Relaxed structures from a DFT study of the Ru adatom on Ru/Si-terminated CsCl-type RuSi(211)

They can include metastable forms and reference structures, such as a clean host or a free molecule. Learned potentials proposed many of the starting structures, and made any amorphous part.

A slab (Ru65Si64), relaxed in r2SCAN with the first 48 atoms held:
129
Lattice="8.2413 -10.0935 0 8.2413 10.0935 0 0 0 23" pbc="T T F"
Ru 6.181 -6.729 6.5
Ru 10.302 -6.729 6.5
Si 6.181 -4.206 6.5
Si 10.302 -4.206 6.5
Ru 2.06 -1.682 6.5
Ru 6.181 -1.682 6.5
Ru 10.302 -1.682 6.5
Ru 14.422 -1.682 6.5
Si 2.06 0.841 6.5
Si 6.181 0.841 6.5
Si 10.302 0.841 6.5
Si 14.422 0.841 6.5
Ru 6.181 3.365 6.5
Ru 10.302 3.365 6.5
Si 6.181 5.888 6.5
Si 10.302 5.888 6.5
Si 8.241 -7.57 7.689
Ru 4.121 -5.047 7.689
Ru 8.241 -5.047 7.689
Si 4.121 -2.523 7.689
Si 8.241 -2.523 7.689
Si 12.362 -2.523 7.689
Ru 0 0 7.689
Ru 4.121 0 7.689
Ru 8.241 0 7.689
Ru 12.362 0 7.689
Si 4.121 2.523 7.689
Si 8.241 2.523 7.689
Si 12.362 2.523 7.689
Ru 4.121 5.047 7.689
Ru 8.241 5.047 7.689
Si 8.241 7.57 7.689
Si 6.181 -5.888 8.879
Si 10.302 -5.888 8.879
Ru 6.181 -3.365 8.879
Ru 10.302 -3.365 8.879
Si 2.06 -0.841 8.879
Si 6.181 -0.841 8.879
Si 10.302 -0.841 8.879
Si 14.422 -0.841 8.879
Ru 2.06 1.682 8.879
Ru 6.181 1.682 8.879
Ru 10.302 1.682 8.879
Ru 14.422 1.682 8.879
Si 6.181 4.206 8.879
Si 10.302 4.206 8.879
Ru 6.181 6.729 8.879
Ru 10.302 6.729 8.879
Si 8.24 -9.277 10
Ru 8.238 -6.747 10.034
Si 4.122 -4.235 9.995
Si 8.247 -4.228 9.993
Si 12.357 -4.228 9.993
Ru 4.123 -1.697 10.035
Ru 8.238 -1.696 10.034
Ru 12.365 -1.696 10.034
Si 4.122 0.817 10
Si 8.241 0.816 9.995
Si 12.362 0.816 9.995
Ru 4.124 3.347 10.034
Ru 8.236 3.349 10.034
Ru 12.368 3.349 10.034
Si 8.24 5.859 9.995
Ru 8.239 8.396 10.035
Ru 6.193 -5.093 11.238
Ru 10.302 -5.049 11.19
Ru 2.061 -0.041 11.213
Ru 6.186 -0.033 11.225
Ru 10.302 -0.036 11.223
Ru 14.417 -0.033 11.225
Ru 6.169 5 11.238
Ru 10.302 5.006 11.218
Si 6.182 -2.562 11.287
Si 10.302 -2.552 11.28
Si 2.06 2.494 11.254
Si 6.183 2.485 11.294
Si 10.302 2.485 11.284
Si 14.42 2.484 11.294
Si 6.18 7.532 11.287
Si 10.302 7.512 11.266
Ru 8.243 -8.456 12.342
Ru 4.129 -3.409 12.334
Ru 8.243 -3.388 12.344
Ru 12.36 -3.388 12.344
Ru 4.119 1.638 12.341
Ru 8.244 1.657 12.344
Ru 12.36 1.657 12.344
Ru 8.233 6.684 12.334
Si 8.256 -5.902 12.412
Si 4.133 -0.874 12.412
Si 8.235 -0.855 12.411
Si 12.369 -0.855 12.411
Si 4.106 4.191 12.412
Si 8.229 4.181 12.413
Si 12.375 4.181 12.413
Si 8.23 9.22 12.413
Ru 10.302 -6.757 13.477
Ru 2.061 -1.813 13.54
Ru 6.208 -6.864 13.606
Ru 6.181 -1.793 13.587
Ru 10.302 -1.765 13.582
Ru 14.423 -1.794 13.587
Si 2.062 0.736 13.61
Ru 6.154 3.229 13.606
Ru 10.302 3.278 13.574
Si 6.184 -4.27 13.747
Si 10.302 -4.26 13.705
Si 6.156 0.752 13.743
Si 14.449 0.752 13.744
Si 6.178 5.824 13.747
Si 10.302 0.813 13.79
Si 10.302 5.826 13.786
Ru 8.244 -5.073 14.63
Ru 4.09 -0.07 14.632
Ru 8.237 -0.039 14.625
Ru 12.367 -0.039 14.625
Ru 4.118 5.019 14.63
Ru 8.228 4.992 14.625
Ru 12.375 4.991 14.624
Ru 8.275 10.023 14.633
Si 4.116 -2.584 14.675
Si 8.246 -2.574 14.699
Si 12.358 -2.574 14.698
Si 8.25 2.462 14.69
Si 12.353 2.461 14.69
Si 8.247 7.51 14.674
Si 8.302 -7.592 14.762
Si 4.059 2.499 14.762
Ru 2.059 1.673 15.692

A slab (Ru65Si64), relaxed in r2SCAN with the first 48 atoms held:
129
Lattice="8.2413 -10.0935 0 8.2413 10.0935 0 0 0 23" pbc="T T F"
Ru 6.181 -6.729 6.5
Ru 10.302 -6.729 6.5
Si 6.181 -4.206 6.5
Si 10.302 -4.206 6.5
Ru 2.06 -1.682 6.5
Ru 6.181 -1.682 6.5
Ru 10.302 -1.682 6.5
Ru 14.422 -1.682 6.5
Si 2.06 0.841 6.5
Si 6.181 0.841 6.5
Si 10.302 0.841 6.5
Si 14.422 0.841 6.5
Ru 6.181 3.365 6.5
Ru 10.302 3.365 6.5
Si 6.181 5.888 6.5
Si 10.302 5.888 6.5
Si 8.241 -7.57 7.689
Ru 4.121 -5.047 7.689
Ru 8.241 -5.047 7.689
Si 4.121 -2.523 7.689
Si 8.241 -2.523 7.689
Si 12.362 -2.523 7.689
Ru 0 0 7.689
Ru 4.121 0 7.689
Ru 8.241 0 7.689
Ru 12.362 0 7.689
Si 4.121 2.523 7.689
Si 8.241 2.523 7.689
Si 12.362 2.523 7.689
Ru 4.121 5.047 7.689
Ru 8.241 5.047 7.689
Si 8.241 7.57 7.689
Si 6.181 -5.888 8.879
Si 10.302 -5.888 8.879
Ru 6.181 -3.365 8.879
Ru 10.302 -3.365 8.879
Si 2.06 -0.841 8.879
Si 6.181 -0.841 8.879
Si 10.302 -0.841 8.879
Si 14.422 -0.841 8.879
Ru 2.06 1.682 8.879
Ru 6.181 1.682 8.879
Ru 10.302 1.682 8.879
Ru 14.422 1.682 8.879
Si 6.181 4.206 8.879
Si 10.302 4.206 8.879
Ru 6.181 6.729 8.879
Ru 10.302 6.729 8.879
Si 8.236 -9.288 10.024
Ru 8.238 -6.768 10.049
Si 4.126 -4.233 9.994
Si 8.246 -4.222 9.997
Si 12.36 -4.23 9.999
Ru 4.119 -1.695 10.034
Ru 8.245 -1.681 10.016
Si 4.123 0.812 9.995
Si 8.245 0.823 9.996
Si 12.366 0.816 9.996
Ru 4.116 3.347 10.022
Ru 8.247 3.354 10.029
Ru 12.366 3.354 10.033
Si 8.238 5.86 9.998
Ru 8.252 8.383 10.036
Ru 12.349 -1.719 10.053
Ru 6.193 -5.079 11.209
Ru 10.304 -5.069 11.206
Ru 14.419 -0.058 11.162
Ru 2.06 -0.045 11.229
Ru 6.181 -0.031 11.224
Ru 10.308 -0.016 11.22
Si 2.038 2.438 11.212
Ru 6.17 5.01 11.204
Ru 10.308 5.007 11.24
Si 10.307 -2.555 11.27
Si 6.184 -2.548 11.281
Si 6.173 2.494 11.28
Si 10.318 2.488 11.298
Si 14.432 2.469 11.318
Si 6.174 7.53 11.3
Si 10.293 7.521 11.278
Ru 4.143 -3.4 12.331
Ru 8.235 -3.35 12.327
Ru 4.115 1.661 12.328
Ru 8.232 1.676 12.339
Ru 12.36 1.675 12.342
Ru 8.23 6.69 12.344
Ru 8.228 -8.481 12.414
Si 8.233 -5.912 12.384
Ru 12.362 -3.424 12.382
Si 4.117 -0.853 12.418
Si 8.246 -0.836 12.398
Si 12.403 -0.826 12.434
Si 4.107 4.192 12.42
Si 8.24 4.198 12.406
Si 12.407 4.185 12.433
Si 8.215 9.222 12.425
Ru 10.273 -6.811 13.457
Ru 6.237 -6.794 13.59
Ru 2.071 -1.826 13.569
Ru 6.182 -1.754 13.587
Ru 14.4 -1.788 13.597
Ru 10.323 -1.746 13.555
Ru 6.165 3.306 13.567
Ru 10.296 3.265 13.601
Si 6.121 -4.223 13.735
Si 10.322 0.79 13.731
Si 10.316 -4.164 13.763
Si 2.007 0.834 13.82
Si 6.171 0.811 13.773
Si 10.274 5.831 13.755
Si 6.149 5.89 13.859
Si 14.525 1.015 14.318
Ru 8.264 -5.027 14.582
Ru 4.085 -0.017 14.627
Ru 8.245 -0.023 14.612
Ru 12.403 0.001 14.648
Ru 8.223 4.993 14.634
Ru 12.325 5.032 14.64
Ru 12.267 -5.158 14.701
Si 4.133 -2.566 14.677
Si 8.29 -2.57 14.703
Si 12.314 -2.599 14.727
Si 4.162 2.442 14.676
Si 8.22 2.465 14.688
Si 12.402 2.493 14.68
Si 8.233 7.47 14.7
Ru 8.273 9.921 14.678
Ru 8.45 -7.668 15.036
Si 10.116 -5.981 15.744

A slab (Ru65Si64), relaxed in r2SCAN with the first 48 atoms held:
129
Lattice="8.2413 -10.0935 0 8.2413 10.0935 0 0 0 23" pbc="T T F"
Ru 6.181 -6.729 6.5
Ru 10.302 -6.729 6.5
Si 6.181 -4.206 6.5
Si 10.302 -4.206 6.5
Ru 2.06 -1.682 6.5
Ru 6.181 -1.682 6.5
Ru 10.302 -1.682 6.5
Ru 14.422 -1.682 6.5
Si 2.06 0.841 6.5
Si 6.181 0.841 6.5
Si 10.302 0.841 6.5
Si 14.422 0.841 6.5
Ru 6.181 3.365 6.5
Ru 10.302 3.365 6.5
Si 6.181 5.888 6.5
Si 10.302 5.888 6.5
Si 8.241 -7.57 7.689
Ru 4.121 -5.047 7.689
Ru 8.241 -5.047 7.689
Si 4.121 -2.523 7.689
Si 8.241 -2.523 7.689
Si 12.362 -2.523 7.689
Ru 0 0 7.689
Ru 4.121 0 7.689
Ru 8.241 0 7.689
Ru 12.362 0 7.689
Si 4.121 2.523 7.689
Si 8.241 2.523 7.689
Si 12.362 2.523 7.689
Ru 4.121 5.047 7.689
Ru 8.241 5.047 7.689
Si 8.241 7.57 7.689
Si 6.181 -5.888 8.879
Si 10.302 -5.888 8.879
Ru 6.181 -3.365 8.879
Ru 10.302 -3.365 8.879
Si 2.06 -0.841 8.879
Si 6.181 -0.841 8.879
Si 10.302 -0.841 8.879
Si 14.422 -0.841 8.879
Ru 2.06 1.682 8.879
Ru 6.181 1.682 8.879
Ru 10.302 1.682 8.879
Ru 14.422 1.682 8.879
Si 6.181 4.206 8.879
Si 10.302 4.206 8.879
Ru 6.181 6.729 8.879
Ru 10.302 6.729 8.879
Si 8.241 -9.271 10.025
Ru 8.237 -6.736 10.016
Si 4.131 -4.234 10
Si 8.244 -4.228 10.001
Si 12.354 -4.231 10
Ru 4.125 -1.7 10.032
Ru 8.236 -1.699 10.03
Ru 12.36 -1.705 10.043
Si 4.124 0.81 10.003
Si 8.24 0.816 10.001
Si 12.358 0.814 9.992
Ru 4.127 3.346 10.025
Ru 8.242 3.346 10.036
Ru 12.366 3.355 10.034
Si 8.239 5.861 10
Ru 8.241 8.403 10.036
Ru 6.201 -5.074 11.211
Ru 10.296 -5.059 11.175
Ru 2.077 -0.05 11.218
Ru 6.187 -0.044 11.229
Ru 10.287 -0.03 11.215
Ru 14.405 -0.046 11.225
Si 2.059 2.471 11.215
Ru 6.175 5.008 11.217
Ru 10.306 5.007 11.232
Si 6.198 -2.56 11.295
Si 10.307 -2.562 11.268
Si 6.179 2.487 11.291
Si 10.294 2.484 11.288
Si 14.417 2.49 11.273
Si 6.178 7.531 11.29
Si 10.307 7.524 11.265
Ru 8.237 -8.457 12.302
Ru 4.14 -3.402 12.338
Ru 8.257 -3.388 12.349
Ru 4.121 1.644 12.329
Ru 12.344 1.647 12.328
Ru 8.235 6.697 12.338
Ru 12.367 -3.413 12.363
Si 4.144 -0.867 12.425
Si 8.236 -0.856 12.418
Si 12.377 -0.851 12.417
Ru 8.228 1.663 12.355
Si 4.077 4.181 12.419
Si 8.222 4.189 12.42
Si 12.409 4.171 12.432
Si 8.222 9.234 12.429
Si 8.262 -5.937 12.466
Ru 10.318 -6.746 13.447
Ru 6.173 -6.794 13.529
Ru 2.071 -1.801 13.543
Ru 6.207 -1.802 13.61
Ru 10.329 -1.755 13.556
Ru 14.404 -1.796 13.593
Ru 6.141 3.275 13.582
Ru 10.294 3.276 13.582
Si 6.143 -4.262 13.723
Si 10.331 -4.198 13.747
Si 2.039 0.824 13.66
Si 10.331 0.796 13.742
Si 14.521 0.776 13.724
Si 6.224 5.837 13.727
Si 10.3 5.844 13.748
Si 6.189 0.792 13.826
Ru 4.118 -0.05 14.63
Ru 8.275 -0.03 14.63
Ru 12.412 -0.004 14.624
Ru 8.259 5.014 14.637
Ru 12.341 5.02 14.641
Ru 8.304 -5.024 14.672
Si 4.11 -2.561 14.677
Si 8.325 -2.595 14.717
Si 12.317 -2.587 14.734
Ru 0.084 -0.101 14.65
Si 8.209 2.479 14.692
Si 12.373 2.483 14.666
Ru 4.105 4.998 14.673
Si 8.256 7.563 14.678
Si 4.136 2.452 14.762
Si 10.286 -5.925 15.749
Ru 2.133 1.816 15.751

A slab (Ru65Si64), relaxed in r2SCAN with the first 48 atoms held:
129
Lattice="8.2413 -10.0935 0 8.2413 10.0935 0 0 0 23" pbc="T T F"
Ru 6.181 -6.729 6.5
Ru 10.302 -6.729 6.5
Si 6.181 -4.206 6.5
Si 10.302 -4.206 6.5
Ru 2.06 -1.682 6.5
Ru 6.181 -1.682 6.5
Ru 10.302 -1.682 6.5
Ru 14.422 -1.682 6.5
Si 2.06 0.841 6.5
Si 6.181 0.841 6.5
Si 10.302 0.841 6.5
Si 14.422 0.841 6.5
Ru 6.181 3.365 6.5
Ru 10.302 3.365 6.5
Si 6.181 5.888 6.5
Si 10.302 5.888 6.5
Si 8.241 -7.57 7.689
Ru 4.121 -5.047 7.689
Ru 8.241 -5.047 7.689
Si 4.121 -2.523 7.689
Si 8.241 -2.523 7.689
Si 12.362 -2.523 7.689
Ru 0 0 7.689
Ru 4.121 0 7.689
Ru 8.241 0 7.689
Ru 12.362 0 7.689
Si 4.121 2.523 7.689
Si 8.241 2.523 7.689
Si 12.362 2.523 7.689
Ru 4.121 5.047 7.689
Ru 8.241 5.047 7.689
Si 8.241 7.57 7.689
Si 6.181 -5.888 8.879
Si 10.302 -5.888 8.879
Ru 6.181 -3.365 8.879
Ru 10.302 -3.365 8.879
Si 2.06 -0.841 8.879
Si 6.181 -0.841 8.879
Si 10.302 -0.841 8.879
Si 14.422 -0.841 8.879
Ru 2.06 1.682 8.879
Ru 6.181 1.682 8.879
Ru 10.302 1.682 8.879
Ru 14.422 1.682 8.879
Si 6.181 4.206 8.879
Si 10.302 4.206 8.879
Ru 6.181 6.729 8.879
Ru 10.302 6.729 8.879
Si 8.236 -9.273 10.012
Ru 8.22 -6.75 10.017
Si 4.12 -4.234 10.001
Si 8.246 -4.219 9.993
Si 12.357 -4.22 9.993
Ru 4.123 -1.697 10.038
Ru 8.243 -1.688 10.034
Ru 12.36 -1.687 10.034
Si 4.126 0.82 10.012
Si 8.24 0.819 9.995
Si 12.364 0.819 9.995
Ru 4.142 3.344 10.017
Ru 8.245 3.347 10.037
Ru 12.358 3.347 10.037
Si 8.242 5.86 10.001
Ru 8.239 8.396 10.038
Ru 10.302 -5.08 11.111
Ru 6.177 -5.097 11.224
Ru 2.06 -0.042 11.222
Ru 6.176 -0.03 11.236
Ru 10.302 -0.039 11.249
Ru 14.427 -0.03 11.236
Si 2.06 2.477 11.206
Ru 6.185 4.996 11.223
Ru 10.302 5.006 11.241
Si 6.183 -2.556 11.298
Si 10.302 -2.6 11.324
Si 6.176 2.489 11.296
Si 10.302 2.482 11.294
Si 14.428 2.489 11.296
Si 6.179 7.537 11.298
Si 10.302 7.522 11.281
Ru 8.266 -8.42 12.342
Ru 4.128 -3.398 12.348
Ru 8.191 -3.379 12.343
Ru 12.412 -3.379 12.342
Ru 4.096 1.674 12.342
Ru 8.234 1.657 12.349
Ru 12.369 1.657 12.349
Ru 8.233 6.695 12.348
Si 8.268 -5.862 12.378
Si 8.248 -0.856 12.417
Si 12.355 -0.856 12.417
Si 4.12 -0.843 12.42
Si 4.094 4.231 12.378
Si 8.213 4.18 12.429
Si 12.391 4.18 12.429
Si 8.242 9.251 12.42
Ru 10.302 -6.669 13.424
Ru 6.235 -6.84 13.599
Ru 2.06 -1.787 13.565
Ru 6.151 -1.754 13.604
Ru 10.302 -1.83 13.612
Ru 14.452 -1.753 13.604
Ru 6.127 3.254 13.599
Ru 10.302 3.253 13.594
Si 10.302 0.74 13.74
Si 2.06 0.842 13.668
Si 14.448 0.791 13.75
Si 6.16 -4.228 13.774
Si 6.155 0.791 13.75
Si 10.302 5.834 13.753
Si 6.202 5.866 13.775
Ru 8.245 -5.127 14.637
Si 10.302 -4.085 14.607
Ru 0.046 -0.016 14.641
Ru 4.074 -0.016 14.641
Ru 8.223 -0.036 14.628
Ru 12.38 -0.036 14.628
Ru 4.117 4.967 14.636
Ru 8.245 5.005 14.636
Ru 12.358 5.005 14.636
Si 4.111 -2.574 14.701
Si 8.221 -2.604 14.698
Si 12.383 -2.604 14.698
Si 8.217 2.471 14.68
Si 12.386 2.471 14.68
Si 8.251 7.519 14.701
Si 8.427 -7.627 14.839
Si 3.935 2.467 14.839
Ru 10.302 -6.545 15.937

A slab (Ru65Si64), relaxed in r2SCAN with the first 48 atoms held:
129
Lattice="8.2413 -10.0935 0 8.2413 10.0935 0 0 0 23" pbc="T T F"
Ru 6.181 -6.729 6.5
Ru 10.302 -6.729 6.5
Si 6.181 -4.206 6.5
Si 10.302 -4.206 6.5
Ru 2.06 -1.682 6.5
Ru 6.181 -1.682 6.5
Ru 10.302 -1.682 6.5
Ru 14.422 -1.682 6.5
Si 2.06 0.841 6.5
Si 6.181 0.841 6.5
Si 10.302 0.841 6.5
Si 14.422 0.841 6.5
Ru 6.181 3.365 6.5
Ru 10.302 3.365 6.5
Si 6.181 5.888 6.5
Si 10.302 5.888 6.5
Si 8.241 -7.57 7.689
Ru 4.121 -5.047 7.689
Ru 8.241 -5.047 7.689
Si 4.121 -2.523 7.689
Si 8.241 -2.523 7.689
Si 12.362 -2.523 7.689
Ru 0 0 7.689
Ru 4.121 0 7.689
Ru 8.241 0 7.689
Ru 12.362 0 7.689
Si 4.121 2.523 7.689
Si 8.241 2.523 7.689
Si 12.362 2.523 7.689
Ru 4.121 5.047 7.689
Ru 8.241 5.047 7.689
Si 8.241 7.57 7.689
Si 6.181 -5.888 8.879
Si 10.302 -5.888 8.879
Ru 6.181 -3.365 8.879
Ru 10.302 -3.365 8.879
Si 2.06 -0.841 8.879
Si 6.181 -0.841 8.879
Si 10.302 -0.841 8.879
Si 14.422 -0.841 8.879
Ru 2.06 1.682 8.879
Ru 6.181 1.682 8.879
Ru 10.302 1.682 8.879
Ru 14.422 1.682 8.879
Si 6.181 4.206 8.879
Si 10.302 4.206 8.879
Ru 6.181 6.729 8.879
Ru 10.302 6.729 8.879
Si 8.24 -9.277 10
Ru 8.238 -6.747 10.034
Si 4.122 -4.235 9.995
Si 8.246 -4.228 9.993
Si 12.357 -4.228 9.993
Ru 4.123 -1.697 10.035
Ru 8.238 -1.696 10.034
Ru 12.365 -1.696 10.034
Si 4.122 0.817 10
Si 8.241 0.817 9.995
Si 12.362 0.816 9.995
Ru 4.124 3.347 10.034
Ru 8.236 3.349 10.034
Ru 12.367 3.349 10.034
Si 8.24 5.859 9.995
Ru 8.239 8.396 10.035
Ru 6.193 -5.093 11.238
Ru 10.302 -5.049 11.19
Ru 2.06 -0.041 11.213
Ru 6.186 -0.033 11.225
Ru 10.301 -0.036 11.224
Ru 14.417 -0.033 11.225
Ru 6.169 5 11.238
Ru 10.302 5.006 11.218
Si 6.182 -2.562 11.287
Si 10.301 -2.552 11.28
Si 2.06 2.494 11.254
Si 6.183 2.485 11.294
Si 10.302 2.485 11.284
Si 14.42 2.485 11.294
Si 6.18 7.532 11.287
Si 10.302 7.513 11.266
Ru 8.243 -8.456 12.342
Ru 4.129 -3.409 12.334
Ru 8.243 -3.388 12.344
Ru 12.36 -3.387 12.344
Ru 4.118 1.639 12.341
Ru 8.243 1.657 12.344
Ru 12.359 1.657 12.344
Ru 8.233 6.684 12.334
Si 8.255 -5.902 12.412
Si 4.132 -0.873 12.412
Si 8.235 -0.854 12.411
Si 12.368 -0.854 12.411
Si 4.106 4.191 12.412
Si 8.228 4.181 12.414
Si 12.374 4.181 12.413
Si 8.229 9.22 12.413
Ru 10.301 -6.756 13.478
Ru 2.06 -1.813 13.54
Ru 6.207 -6.864 13.606
Ru 6.181 -1.793 13.586
Ru 10.301 -1.765 13.582
Ru 14.422 -1.793 13.587
Si 2.062 0.737 13.609
Ru 6.154 3.23 13.606
Ru 10.301 3.278 13.573
Si 6.184 -4.269 13.747
Si 10.301 -4.26 13.705
Si 6.156 0.753 13.742
Si 14.448 0.752 13.744
Si 6.178 5.824 13.747
Si 10.301 0.814 13.79
Si 10.302 5.826 13.784
Ru 8.243 -5.073 14.63
Ru 4.091 -0.07 14.631
Ru 8.236 -0.038 14.625
Ru 12.366 -0.039 14.625
Ru 4.118 5.019 14.63
Ru 8.228 4.992 14.625
Ru 12.375 4.992 14.624
Ru 8.274 10.024 14.633
Si 4.115 -2.584 14.675
Si 8.245 -2.573 14.698
Si 12.357 -2.574 14.698
Si 8.25 2.462 14.69
Si 12.353 2.461 14.69
Si 8.247 7.51 14.674
Si 8.301 -7.591 14.761
Si 4.056 2.499 14.763
Ru 2.055 1.672 15.692
